Relaxed structures: Na(110) on Mo2C(110) (ζ-Fe2N structure)

The metal film is strained to fit the substrate, and the learned potential PET-MAD placed it. DFT then relaxed the substrate's upper half and the film's two nearest planes, with the rest of the film rigid.

The strained film alone (24 Na atoms), relaxed in r2SCAN+rVV10:
24
Lattice="-7.6644 0 0 0 -10.395 0 0 0 31.5107" pbc="T T F"
Na -7.543 -2.11 17.034
Na -3.683 -2.083 17.121
Na -3.401 -5.735 17.235
Na -5.671 -9.225 17.303
Na -1.85 -9.105 17.316
Na -7.199 -5.734 17.366
Na -1.921 -3.705 20.021
Na -5.75 -3.645 19.997
Na -4.83 -7.201 20.157
Na -1.012 -7.222 20.22
Na -7.467 -0.287 20.169
Na -3.637 -0.244 20.188
Na -6.269 -8.805 22.977
Na -2.437 -8.805 22.977
Na -7.547 -5.34 22.977
Na -3.715 -5.34 22.977
Na -4.992 -1.875 22.977
Na -1.16 -1.875 22.977
Na -4.992 -7.073 25.953
Na -1.16 -7.073 25.953
Na -6.269 -3.608 25.953
Na -2.437 -3.608 25.953
Na -7.547 -0.143 25.953
Na -3.715 -0.143 25.953

The substrate's slab alone (24 C and 48 Mo atoms), relaxed in r2SCAN+rVV10:
72
Lattice="-7.6644 0 0 0 -10.395 0 0 0 31.5107" pbc="T T F"
Mo -7.199 -10.007 5.5
Mo -3.366 -8.186 5.5
Mo -7.199 -4.809 5.5
Mo -3.366 -2.988 5.5
C -6.528 -6.607 5.952
C -2.696 -6.386 5.951
C -6.528 -1.41 5.952
C -2.696 -1.188 5.951
Mo -0.825 -7.283 6.356
Mo -4.656 -5.712 6.356
Mo -0.825 -2.085 6.356
Mo -4.656 -0.514 6.356
Mo -1.97 -10.021 7.127
Mo -5.802 -8.171 7.127
Mo -1.97 -4.823 7.127
Mo -5.802 -2.974 7.127
C -3.885 -9.102 7.166
C -0.053 -9.089 7.167
C -3.885 -3.905 7.166
C -0.053 -3.892 7.167
Mo -3.101 -7.365 8.102
Mo -6.932 -5.63 8.102
Mo -3.101 -2.167 8.102
Mo -6.932 -0.432 8.102
Mo -4.404 -10.002 8.992
Mo -0.571 -8.189 8.992
Mo -4.404 -4.805 8.992
Mo -0.571 -2.992 8.992
Mo -5.556 -7.382 9.909
Mo -1.724 -5.612 9.909
Mo -5.556 -2.185 9.909
Mo -1.724 -0.414 9.909
C -7.485 -6.497 9.95
C -3.652 -6.497 9.95
C -7.485 -1.299 9.95
C -3.652 -1.299 9.95
Mo -6.738 -9.975 10.864
C -4.806 -9.1 10.861
C -0.973 -9.092 10.861
Mo -2.906 -8.217 10.863
Mo -6.738 -4.777 10.864
C -4.806 -3.902 10.861
C -0.973 -3.894 10.861
Mo -2.906 -3.019 10.863
Mo -0.233 -7.402 11.818
Mo -4.066 -5.593 11.817
Mo -0.233 -2.204 11.818
Mo -4.066 -0.395 11.817
Mo -1.532 -9.963 12.702
Mo -5.364 -8.228 12.702
Mo -1.532 -4.766 12.702
Mo -5.364 -3.031 12.702
C -4.583 -6.493 13.64
C -0.751 -6.502 13.64
C -4.583 -1.295 13.64
C -0.751 -1.304 13.64
Mo -2.665 -7.421 13.686
Mo -6.497 -5.574 13.687
Mo -2.665 -2.223 13.686
Mo -6.497 -0.377 13.687
Mo -3.813 -9.879 14.45
Mo -7.646 -8.313 14.45
Mo -3.813 -4.681 14.45
Mo -7.646 -3.115 14.45
C -5.774 -9.208 14.858
C -1.942 -8.983 14.859
C -5.774 -4.011 14.858
C -1.942 -3.786 14.859
Mo -5.102 -7.41 15.305
Mo -1.272 -5.585 15.306
Mo -5.102 -2.212 15.305
Mo -1.272 -0.388 15.306

The strained film alone (24 Na atoms), relaxed in r2SCAN+rVV10:
24
Lattice="-7.6644 0 0 0 -10.395 0 0 0 31.5107" pbc="T T F"
Na -6.416 -8.46 17.564
Na -2.584 -8.46 17.564
Na -3.862 -4.995 17.564
Na -0.029 -4.995 17.564
Na -5.139 -1.53 17.564
Na -1.307 -1.53 17.564
Na -3.863 -10.193 20.482
Na -0.031 -10.193 20.482
Na -5.141 -6.728 20.482
Na -1.308 -6.728 20.482
Na -6.418 -3.263 20.482
Na -2.586 -3.263 20.482
Na -6.417 -8.46 23.46
Na -2.585 -8.46 23.46
Na -3.863 -4.995 23.46
Na -0.03 -4.995 23.46
Na -5.14 -1.53 23.46
Na -1.308 -1.53 23.46
Na -3.863 -10.193 26.436
Na -0.03 -10.193 26.436
Na -5.14 -6.728 26.436
Na -1.308 -6.728 26.436
Na -6.417 -3.263 26.436
Na -2.585 -3.263 26.436
